Relaxed surfaces of Y2TaC2 (C2/c)

Miller indices refer to the conventional cell with roughly a = 6.0 Å, b = 10.5 Å, c = 6.0 Å, beta = 108.0°. A slab's termination, or an adsorbate's site, needn't be the most stable one. Unless it was free, the lattice is the bulk crystal's, which may come from another functional.

A (10-1) slab (20 C, 10 Ta and 20 Y atoms), relaxed in r2SCAN:
50
Lattice="6.9611 0 0 0 10.5597 0 0 0 25.0023" pbc="T T F"
C 0.709 0.775 7.739
Y 2.622 2.565 7.71
Y 6.102 2.715 7.71
C 4.19 4.504 7.739
Y 6.074 6.115 7.753
Y 2.593 9.725 7.753
C 4.482 0.795 7.963
C 1.001 4.485 7.963
Ta 2.596 5.769 8.004
Ta 6.077 10.07 8.004
C 2.51 6.002 10.024
C 5.991 9.837 10.024
Y 4.362 7.82 10.135
Y 0.881 8.02 10.135
Ta 4.276 0.572 10.17
Y 0.933 0.944 10.168
Y 4.413 4.336 10.168
Ta 0.795 4.708 10.17
C 6.195 6.081 10.242
C 2.714 9.759 10.242
C 4.241 0.78 12.362
C 0.76 4.5 12.362
Y 6.102 2.541 12.501
Y 2.622 2.739 12.501
Ta 6.102 5.819 12.501
Y 2.622 6.129 12.501
Y 6.102 9.711 12.501
Ta 2.622 10.021 12.501
C 1.003 0.78 12.64
C 4.483 4.5 12.64
Ta 0.967 0.572 14.832
Y 4.311 0.944 14.834
Y 0.83 4.336 14.834
Ta 4.448 4.708 14.832
C 6.01 6.081 14.76
C 2.529 9.759 14.76
Y 0.882 7.82 14.867
Y 4.362 8.02 14.867
C 2.733 6.002 14.978
C 6.214 9.837 14.978
C 0.762 0.795 17.04
C 4.242 4.485 17.04
Ta 2.647 5.769 16.999
Ta 6.127 10.07 16.999
Y 6.131 6.115 17.25
Y 2.65 9.725 17.25
C 4.534 0.775 17.264
Y 2.622 2.565 17.292
Y 6.102 2.715 17.292
C 1.054 4.504 17.264

A (10-1) slab with C2Y4 beyond the crystal's formula (38 C, 18 Ta and 40 Y atoms), relaxed in r2SCAN:
96
Lattice="6.9611 0 0 0 21.1195 0 0 0 25.0023" pbc="T T F"
Y 2.496 2.886 7.424
C 4.129 4.678 7.647
Y 5.887 2.783 7.713
Y 6.016 6.225 7.72
Y 2.63 13.097 7.74
Y 2.602 9.732 7.794
C 0.719 11.328 7.789
Y 6.107 13.25 7.762
C 4.21 15.025 7.788
Y 6.066 16.587 7.806
Y 3.105 20.396 7.775
C 0.941 4.727 7.882
Ta 2.555 5.964 8.001
C 4.487 11.355 8.01
C 1.004 15.002 8.039
Ta 6.082 10.068 8.05
Ta 2.607 16.285 8.058
C 4.067 1.423 8.33
Y 0.881 0.821 10.013
C 2.473 6.051 10.023
Y 0.932 18.582 10.029
Y 4.345 4.345 10.092
Ta 0.762 4.729 10.086
C 5.998 9.848 10.068
C 2.514 16.53 10.073
C 5.98 20.289 10.067
Ta 4.442 0.506 10.175
C 6.138 6.09 10.226
Y 4.354 7.851 10.179
Y 0.869 8.044 10.174
Ta 4.283 11.142 10.218
Y 0.948 11.517 10.217
Y 4.412 14.864 10.232
Ta 0.801 15.243 10.239
Y 4.396 18.358 10.223
C 2.769 20.306 10.151
C 2.721 9.778 10.29
C 6.216 16.626 10.29
C 4.24 0.829 12.335
C 0.737 4.497 12.301
Y 6.115 2.524 12.417
Ta 6.082 5.805 12.448
C 4.261 11.357 12.42
Ta 2.629 20.593 12.434
C 1.016 0.781 12.526
Y 2.592 2.733 12.469
Y 2.594 6.104 12.469
Y 6.13 9.736 12.533
Y 6.131 13.107 12.533
C 0.746 15.058 12.477
Y 2.558 16.745 12.524
Y 6.166 20.214 12.478
C 4.463 4.482 12.582
Ta 2.642 10.035 12.554
Y 2.609 13.315 12.586
Ta 6.095 16.366 12.568
C 1.025 11.343 12.702
C 4.484 15.011 12.667
C 6.003 6.061 14.712
C 2.508 20.334 14.712
Ta 0.962 0.597 14.764
Y 4.312 0.976 14.771
Y 0.814 4.323 14.786
Ta 4.44 4.698 14.784
Y 0.894 7.795 14.828
Y 4.37 7.989 14.823
C 2.586 9.75 14.776
Ta 4.282 15.334 14.827
Y 4.328 18.601 14.779
C 2.726 5.991 14.935
Ta 1 11.111 14.916
Y 4.379 11.495 14.91
C 2.744 16.67 14.935
C 5.955 16.653 14.852
C 6.21 20.429 14.929
C 6.251 9.789 14.979
Y 0.882 15.019 14.99
Y 0.83 18.377 14.973
C 4.657 14.417 16.672
Ta 6.117 20.674 16.944
C 0.759 0.838 16.963
C 4.236 4.485 16.992
Ta 2.642 5.772 16.952
Ta 6.169 9.876 17.001
C 0.822 11.113 17.12
C 4.513 0.815 17.214
Y 2.617 2.59 17.24
C 1.044 4.511 17.214
Y 6.122 6.108 17.208
Y 5.619 16.563 17.228
Y 2.658 20.372 17.196
Y 6.094 2.742 17.262
Y 2.708 9.614 17.283
Y 2.837 13.057 17.289
C 4.595 11.161 17.356
Y 6.227 12.954 17.578

A (10-1) slab with Y4 beyond the crystal's formula (36 C, 18 Ta and 40 Y atoms), relaxed in r2SCAN:
94
Lattice="10.5597 0 0 0 13.9222 0 0 0 25.0023" pbc="T T F"
Y 2.837 0.865 7.736
Y 2.667 4.439 7.716
C 0.781 6.212 7.724
C 4.564 9.741 7.73
Y 2.649 11.182 7.697
Y 9.674 11.165 7.73
Y 6.144 0.88 7.807
C 4.516 2.714 7.753
Y 9.72 4.364 7.795
Y 2.73 7.808 7.759
Y 6.135 7.833 7.754
C 4.552 5.932 7.927
C 0.798 9.406 7.944
Ta 5.82 4.3 8.032
Ta 10.069 7.807 8.002
Ta 5.813 11.37 8.033
C 4.49 12.946 7.991
C 6.01 4.432 10.047
C 9.857 7.919 10.026
C 9.798 1.056 10.108
Y 8.034 6.065 10.146
Ta 0.593 9.627 10.141
Y 7.845 9.553 10.141
C 6.012 11.424 10.05
Y 8.019 13.037 10.12
Y 0.855 13.133 10.104
Y 4.304 2.546 10.194
Y 7.829 2.609 10.208
C 9.772 4.223 10.22
Y 0.946 5.995 10.17
Ta 4.715 6.129 10.164
C 6.085 7.715 10.241
Y 4.386 9.514 10.179
C 9.804 11.243 10.159
Ta 4.708 13.132 10.208
C 6.093 0.762 10.285
Ta 0.525 2.613 10.253
C 0.803 9.694 12.332
C 0.765 2.716 12.359
C 4.496 6.202 12.352
Ta 10.034 11.301 12.449
C 4.495 13.154 12.414
Y 2.541 0.83 12.547
Y 9.645 0.825 12.508
Y 2.738 4.341 12.548
Y 6.116 4.332 12.52
Ta 10.011 4.364 12.526
Y 2.542 7.819 12.455
Ta 5.829 7.796 12.476
Y 9.724 7.827 12.482
Y 2.738 11.329 12.455
Y 6.194 11.335 12.494
Ta 5.805 0.859 12.553
C 0.784 5.958 12.65
C 4.515 9.443 12.643
C 0.784 12.927 12.588
C 4.476 2.466 12.67
Ta 4.754 9.547 14.749
C 9.747 11.398 14.717
C 6.035 0.916 14.844
Y 0.894 2.646 14.823
C 9.755 4.444 14.761
Ta 0.565 6.031 14.839
Y 4.334 6.164 14.832
C 6.068 7.937 14.783
Y 0.976 9.614 14.809
Y 8.01 9.551 14.794
Ta 0.572 12.949 14.794
Ta 4.687 2.532 14.861
Y 7.995 2.606 14.861
Y 7.806 6.094 14.856
C 6.042 11.103 14.895
Y 4.425 12.948 14.899
Y 7.82 13.044 14.882
C 9.828 0.736 14.952
C 5.983 4.241 14.977
C 9.829 7.727 14.955
Ta 10.027 0.789 16.97
Ta 5.771 4.353 17
Ta 10.019 7.86 16.971
C 0.79 13.135 17.011
C 4.481 2.753 17.059
C 0.728 6.228 17.075
Y 9.705 4.326 17.248
Y 2.55 4.352 17.243
Y 6.119 7.795 17.208
C 0.763 9.446 17.249
Y 9.696 11.28 17.195
Y 2.631 0.978 17.305
Y 6.166 0.994 17.272
C 0.716 2.419 17.272
C 4.499 5.947 17.278
Y 2.613 7.72 17.286
Y 2.443 11.294 17.266

A (10-1) slab with Y2 beyond the crystal's formula (36 C, 18 Ta and 38 Y atoms), relaxed in r2SCAN:
92
Lattice="6.9611 0 0 0 21.1195 0 0 0 25.0023" pbc="T T F"
Y 2.619 2.782 7.702
C 4.205 4.585 7.716
Y 2.631 13.007 7.694
Y 6.098 13.172 7.726
C 4.204 14.952 7.705
Y 6.089 16.477 7.693
Y 6.129 2.943 7.785
Y 6.093 6.226 7.785
Y 2.599 9.658 7.78
C 0.716 11.262 7.76
C 1.02 4.601 7.888
Ta 2.613 5.893 8.028
Ta 6.082 10.002 8.033
C 4.48 11.281 7.968
C 0.998 14.896 7.986
Ta 2.584 16.164 7.959
C 2.523 6.037 10.044
C 2.495 16.567 9.964
Y 4.351 18.413 10.009
Y 0.881 18.579 9.977
Y 0.854 0.785 10.109
C 5.996 9.83 10.053
C 5.923 20.345 10.105
Y 4.412 4.328 10.159
Ta 0.82 4.713 10.157
Y 4.363 7.816 10.187
Y 0.883 8.019 10.187
Ta 4.277 11.125 10.179
Y 0.935 11.494 10.183
Y 4.413 14.885 10.165
Ta 0.789 15.252 10.18
C 6.212 16.651 10.167
Ta 4.343 0.491 10.295
C 6.209 6.088 10.255
C 2.717 9.757 10.272
C 2.748 20.315 10.38
C 0.765 4.482 12.337
C 4.252 0.744 12.377
C 4.238 11.366 12.37
C 0.779 15.088 12.397
Y 6.122 2.514 12.474
Y 2.612 2.713 12.484
Ta 6.103 5.799 12.484
Y 2.63 6.106 12.49
Y 6.094 9.734 12.512
Ta 2.621 10.041 12.518
Y 6.112 13.127 12.518
Y 2.601 13.325 12.528
Ta 6.13 16.422 12.476
Y 2.593 16.798 12.459
Y 6.131 20.161 12.544
Ta 2.593 20.538 12.526
C 0.984 0.751 12.605
C 4.486 4.473 12.632
C 4.472 15.095 12.625
C 0.998 11.358 12.666
C 5.975 16.644 14.622
C 6.007 6.082 14.73
C 2.515 9.752 14.748
Ta 4.381 15.348 14.707
Ta 0.973 0.588 14.822
Y 4.311 0.955 14.837
Y 0.828 4.346 14.819
Ta 4.447 4.715 14.824
Y 0.879 7.821 14.816
Y 4.36 8.024 14.815
Ta 0.943 11.127 14.846
Y 4.312 11.511 14.843
C 2.512 20.308 14.836
C 2.728 6.01 14.949
Y 0.909 15.054 14.894
C 2.801 16.614 14.897
C 6.201 9.802 14.958
Y 0.882 18.38 15.025
Y 4.373 18.546 14.994
C 6.228 20.392 15.038
C 0.764 0.944 17.016
C 4.244 4.559 17.034
Ta 2.642 5.837 16.969
Ta 6.111 9.947 16.975
Ta 6.14 20.795 17.044
C 0.743 11.238 17.115
C 1.047 4.578 17.243
Y 6.124 6.182 17.222
Y 2.631 9.614 17.218
Y 2.594 12.896 17.217
C 4.52 0.888 17.297
Y 2.626 2.667 17.276
Y 6.093 2.832 17.308
C 4.519 11.255 17.287
Y 6.105 13.058 17.3
Y 2.635 20.482 17.31

A (10-1) slab with C2Y8 beyond the crystal's formula (34 C, 16 Ta and 40 Y atoms), relaxed in r2SCAN:
90
Lattice="12.6477 0 0 4.9851 11.6238 0 0 0 25.0023" pbc="T T F"
Y 10.331 8.066 7.544
Y 12.32 5.344 7.711
C 9.807 5.585 7.688
C 11.046 10.578 7.73
Y 9.554 3.21 7.821
Y 4.793 4 7.758
Y 5.779 8.811 7.753
Y 13.288 9.668 7.815
C 4.351 1.635 7.914
Y 1.943 2.083 7.862
C 7.972 8.219 7.933
Y 8.656 10.83 7.926
Ta 6.306 0.969 8.002
Ta 7.845 6.18 8.049
C 12.409 7.519 8.401
C 6.406 1.152 10.02
C 11.435 0.572 10.105
Y 8.963 0.661 10.105
Ta 4.382 1.88 10.144
Y 2.209 4.672 10.121
C 7.692 6.183 10.078
Y 5.115 6.451 10.147
C 15.305 7.109 10.137
Y 6.063 11.391 10.088
Y 7.192 3.666 10.189
C 4.623 3.97 10.186
Y 10.155 5.619 10.168
Ta 7.841 8.313 10.172
C 5.821 8.934 10.173
Y 15.999 9.461 10.233
C 13.543 9.764 10.249
Y 11.114 10.234 10.176
Ta 11.653 2.565 10.276
C 9.646 3.143 10.268
Ta 13.346 7.657 10.258
C 4.155 1.812 12.324
Y 8.698 10.933 12.338
Y 1.629 2.107 12.393
C 11.787 2.724 12.406
C 7.967 8.534 12.364
Ta 5.967 9.15 12.442
Y 11.363 0.246 12.476
Y 6.556 1.156 12.483
Ta 9.803 3.378 12.549
Ta 4.392 3.868 12.453
Y 7.639 6.09 12.519
Y 15.48 7 12.527
C 12.989 7.632 12.464
C 6.191 11.238 12.539
C 2.408 4.522 12.597
Y 12.565 5.139 12.609
Ta 13.213 9.72 12.56
C 11.213 10.335 12.638
C 10.04 5.434 12.678
Y 10.482 7.937 12.664
C 4.549 4.103 14.734
Ta 2.542 4.681 14.726
Ta 5.834 11.213 14.744
Y 4.04 1.627 14.835
C 9.572 3.276 14.816
Y 7.002 3.58 14.814
Y 8.066 8.636 14.826
C 5.637 9.106 14.753
Y 15.829 9.409 14.77
C 13.359 9.936 14.829
Ta 11.339 10.557 14.83
C 11.538 0.137 14.865
Y 9.08 0.795 14.855
C 6.503 1.063 14.924
Y 11.986 2.575 14.881
Ta 9.813 5.366 14.858
Y 5.231 6.585 14.898
C 15.407 6.675 14.897
Y 13.117 7.479 14.915
C 7.788 6.094 14.982
C 6.771 11.351 16.602
Ta 6.349 1.066 16.954
Ta 7.889 6.277 17
Y 12.252 5.164 17.141
C 9.844 5.611 17.088
Y 10.524 8.04 17.076
C 11.208 10.651 17.069
Y 9.402 3.246 17.244
Y 4.641 4.037 17.181
Y 5.892 9.202 17.187
Y 13.401 10.059 17.249
C 4.387 1.661 17.314
Y 1.875 1.902 17.291
C 8.134 8.292 17.272
Y 8.849 10.804 17.458

A (10-1) slab with C2Y8 beyond the crystal's formula (34 C, 16 Ta and 40 Y atoms), relaxed in r2SCAN:
90
Lattice="6.9611 0 0 0 21.1195 0 0 0 25.0023" pbc="T T F"
Y 5.885 2.062 7.741
Y 2.582 9.814 7.734
C 0.713 11.364 7.731
Y 2.618 13.171 7.748
Y 6.099 13.306 7.736
Y 2.352 3.019 7.753
Y 6.364 5.794 7.832
C 4.198 15.091 7.761
Y 6.064 16.664 7.783
Y 2.823 20.28 7.837
Ta 6.072 10.103 7.997
C 4.473 11.386 7.975
C 0.988 15.079 7.996
Ta 2.601 16.368 8.044
C 0.307 3.695 8.498
Y 4.388 7.763 10.004
C 5.986 9.833 10.014
C 5.898 20.452 10.042
Y 0.874 0.956 10.115
Y 4.426 4.332 10.124
C 2.499 5.994 10.091
Y 0.897 7.988 10.148
C 2.51 16.583 10.064
Y 0.883 18.626 10.085
C 6.232 6.074 10.205
C 2.725 9.738 10.221
Ta 4.272 11.126 10.177
Y 0.924 11.495 10.165
Y 4.418 14.931 10.192
Ta 0.793 15.292 10.194
Y 4.345 18.426 10.201
C 2.67 20.38 10.167
Ta 4.336 0.598 10.273
Ta 0.923 4.732 10.283
C 6.201 16.68 10.262
C 4.244 0.763 12.367
C 0.769 4.484 12.415
C 4.219 11.334 12.388
Y 2.617 13.294 12.444
C 0.765 15.048 12.408
Y 2.628 2.748 12.518
Ta 6.107 5.827 12.506
Y 2.695 6.197 12.513
Y 6.029 9.643 12.489
Ta 2.616 10.013 12.496
Y 6.096 13.091 12.485
Ta 6.133 16.383 12.525
Y 2.57 16.735 12.522
Y 6.153 20.224 12.48
Ta 2.591 20.576 12.477
C 0.998 0.792 12.594
Y 6.107 2.546 12.558
C 4.505 4.505 12.614
C 0.994 11.355 12.587
C 4.48 15.077 12.636
Ta 0.84 11.108 14.72
Ta 4.388 15.242 14.729
C 2.523 20.28 14.741
Ta 0.969 0.548 14.808
Y 4.306 0.909 14.81
Y 0.839 4.344 14.837
Ta 4.452 4.714 14.825
C 5.999 6.102 14.781
C 2.492 9.765 14.797
C 6.053 16.579 14.835
Y 4.379 18.533 14.802
Y 0.866 7.851 14.854
C 6.225 9.845 14.911
Y 4.297 11.507 14.878
Y 0.889 14.884 14.887
Y 0.88 18.333 14.917
C 6.214 20.376 14.939
C 2.738 6.006 14.989
Y 4.336 8.077 14.998
C 2.826 16.507 14.961
C 1.456 12.144 16.504
C 0.775 0.761 17.006
C 4.251 4.454 17.027
Ta 2.652 5.737 17.005
Ta 6.122 20.591 16.958
C 4.526 0.748 17.241
Y 2.36 10.046 17.17
Y 6.372 12.82 17.249
Y 5.901 16.679 17.165
Y 2.66 20.295 17.219
Y 2.625 2.534 17.267
Y 6.106 2.668 17.255
C 1.05 4.476 17.272
Y 6.142 6.025 17.268
Y 2.838 13.777 17.261
